Relaxed structures: Fm-3m K2Te(110) on Pm-3m KMnF3(110)

1 cell of K2Te(110) on 1 of KMnF3(110), with [1-10] along [1-10]; the film is strained by +2.1% and +2.1% in the plane and −1.5% along its normal. The learned potential PET-MAD placed the film on the substrate, for up to three pairs of terminations. DFT then relaxed up to 6 Å on each side of the interface, with the rest of the substrate held and the rest of the film rigid, and the same atoms of each slab alone.

The interface (42 F, 28 K, 14 Mn and 7 Te atoms), relaxed in r2SCAN+rVV10:
91
Lattice="5.8731 0 0 0 8.3057 0 0 0 51.2" pbc="T T F"
F 4.467 0.002 6.667
F 4.467 4.152 6.666
K 3.185 2.078 7.714
K 3.185 6.231 7.714
Mn 5.867 0.002 7.902
F 0.249 2.079 7.894
Mn 5.866 4.155 7.902
F 0.251 6.231 7.896
F 1.649 0 8.989
F 1.646 4.153 8.991
F 4.539 0.001 9.39
F 4.539 4.154 9.39
Mn 2.94 0.001 10.59
K 0.039 2.078 10.64
F 2.9 2.078 10.606
Mn 2.939 4.154 10.59
K 0.041 6.23 10.639
F 2.899 6.232 10.605
F 1.468 0 11.986
F 4.405 0 11.986
F 1.468 4.153 11.986
F 4.405 4.153 11.986
Mn 0 0 13.455
F 0 2.076 13.455
K 2.937 2.076 13.455
Mn 0 4.153 13.455
F 0 6.229 13.455
K 2.937 6.229 13.455
F 1.468 0 14.923
F 4.405 0 14.923
F 1.468 4.153 14.923
F 4.405 4.153 14.923
Mn 2.937 0 16.391
K 0 2.076 16.391
F 2.937 2.076 16.391
Mn 2.937 4.153 16.391
K 0 6.229 16.391
F 2.937 6.229 16.391
F 1.468 0 17.86
F 4.405 0 17.86
F 1.468 4.153 17.86
F 4.405 4.153 17.86
Mn 0 0 19.328
F 0 2.076 19.328
K 2.937 2.076 19.328
Mn 0 4.153 19.328
F 0 6.229 19.328
K 2.937 6.229 19.328
F 1.468 0 20.796
F 4.405 0 20.796
F 1.468 4.153 20.796
F 4.405 4.153 20.796
Mn 2.993 -0.001 22.291
K 0.044 1.997 22.262
F 2.902 2.081 22.259
Mn 2.947 4.152 22.264
F 2.902 6.223 22.259
K 0.045 6.307 22.262
F 4.611 4.15 23.535
F 4.631 0 23.59
F 1.631 8.305 23.873
F 1.707 4.151 23.983
K 3.093 1.985 25.022
K 3.093 6.319 25.022
Mn 5.858 4.151 25.143
F 0.115 2.123 25.176
F 0.115 6.18 25.173
Mn 0.23 8.304 25.453
F 4.299 8.304 26.27
F 4.29 4.151 26.414
K 4.63 2.005 27.979
K 4.628 6.296 27.98
Te 1.548 8.302 27.987
K 1.753 2.123 30.756
Te 4.701 4.148 30.761
K 1.753 6.172 30.755
K 4.73 2.049 33.556
K 4.732 6.246 33.556
Te 1.794 8.3 33.557
K 1.795 2.093 36.388
Te 4.731 4.147 36.388
K 1.793 6.202 36.387
K 4.73 2.049 39.219
K 4.732 6.246 39.219
Te 1.794 8.3 39.219
K 1.792 2.118 41.989
K 1.791 6.179 41.988
Te 4.724 4.149 42.1
Te 1.788 8.301 44.687
K 4.725 1.858 44.761
K 4.726 6.438 44.762

The slab of Pm-3m KMnF3(110) alone (42 F, 14 K and 14 Mn atoms), relaxed in r2SCAN+rVV10:
70
Lattice="5.8731 0 0 0 8.3057 0 0 0 33.6" pbc="T T F"
F 4.467 0.002 7.071
F 4.467 4.152 7.07
K 3.185 2.078 8.118
K 3.185 6.231 8.118
Mn 5.867 0.002 8.306
F 0.249 2.079 8.298
Mn 5.866 4.155 8.306
F 0.251 6.231 8.3
F 1.649 0 9.393
F 1.646 4.153 9.395
F 4.539 0.001 9.793
F 4.539 4.154 9.794
Mn 2.94 0.001 10.994
K 0.039 2.078 11.044
F 2.9 2.078 11.009
Mn 2.939 4.154 10.994
K 0.041 6.23 11.043
F 2.899 6.232 11.009
F 1.468 0 12.39
F 4.405 0 12.39
F 1.468 4.153 12.39
F 4.405 4.153 12.39
Mn 0 0 13.859
F 0 2.076 13.859
K 2.937 2.076 13.859
Mn 0 4.153 13.859
F 0 6.229 13.859
K 2.937 6.229 13.859
F 1.468 0 15.327
F 4.405 0 15.327
F 1.468 4.153 15.327
F 4.405 4.153 15.327
Mn 2.937 0 16.795
K 0 2.076 16.795
F 2.937 2.076 16.795
Mn 2.937 4.153 16.795
K 0 6.229 16.795
F 2.937 6.229 16.795
F 1.468 0 18.263
F 4.405 0 18.263
F 1.468 4.153 18.263
F 4.405 4.153 18.263
Mn 0 0 19.732
F 0 2.076 19.732
K 2.937 2.076 19.732
Mn 0 4.153 19.732
F 0 6.229 19.732
K 2.937 6.229 19.732
F 1.468 0 21.2
F 4.405 0 21.2
F 1.468 4.153 21.2
F 4.405 4.153 21.2
K 0.045 2.075 22.586
F 2.906 2.075 22.642
K 0.045 6.227 22.586
F 2.905 6.227 22.642
Mn 2.962 4.151 22.684
Mn 2.963 8.304 22.684
F 4.674 4.151 23.869
F 4.676 8.302 23.868
F 1.733 4.149 24.38
F 1.736 8.303 24.38
F 0.259 2.072 25.451
Mn 0.019 4.149 25.523
F 0.261 6.226 25.452
Mn 0.019 8.302 25.523
K 3.143 2.073 25.584
K 3.143 6.225 25.584
F 4.298 4.149 26.634
F 4.296 8.302 26.632

The strained slab of Fm-3m K2Te(110) alone (14 K and 7 Te atoms), relaxed in r2SCAN+rVV10:
21
Lattice="5.8731 0 0 0 8.3057 0 0 0 30.24" pbc="T T F"
K 4.809 1.853 6.748
K 4.81 6.432 6.746
Te 1.872 8.296 6.822
Te 4.808 4.144 9.409
K 1.876 2.113 9.518
K 1.875 6.174 9.52
K 4.813 2.044 12.288
K 4.815 6.241 12.289
Te 1.877 8.295 12.289
K 1.878 2.088 15.12
Te 4.814 4.142 15.12
K 1.876 6.197 15.12
K 4.813 2.044 17.951
K 4.815 6.241 17.952
Te 1.877 8.295 17.952
K 1.875 2.113 20.721
K 1.875 6.174 20.72
Te 4.807 4.144 20.832
Te 1.871 8.296 23.419
K 4.808 1.853 23.493
K 4.809 6.433 23.494
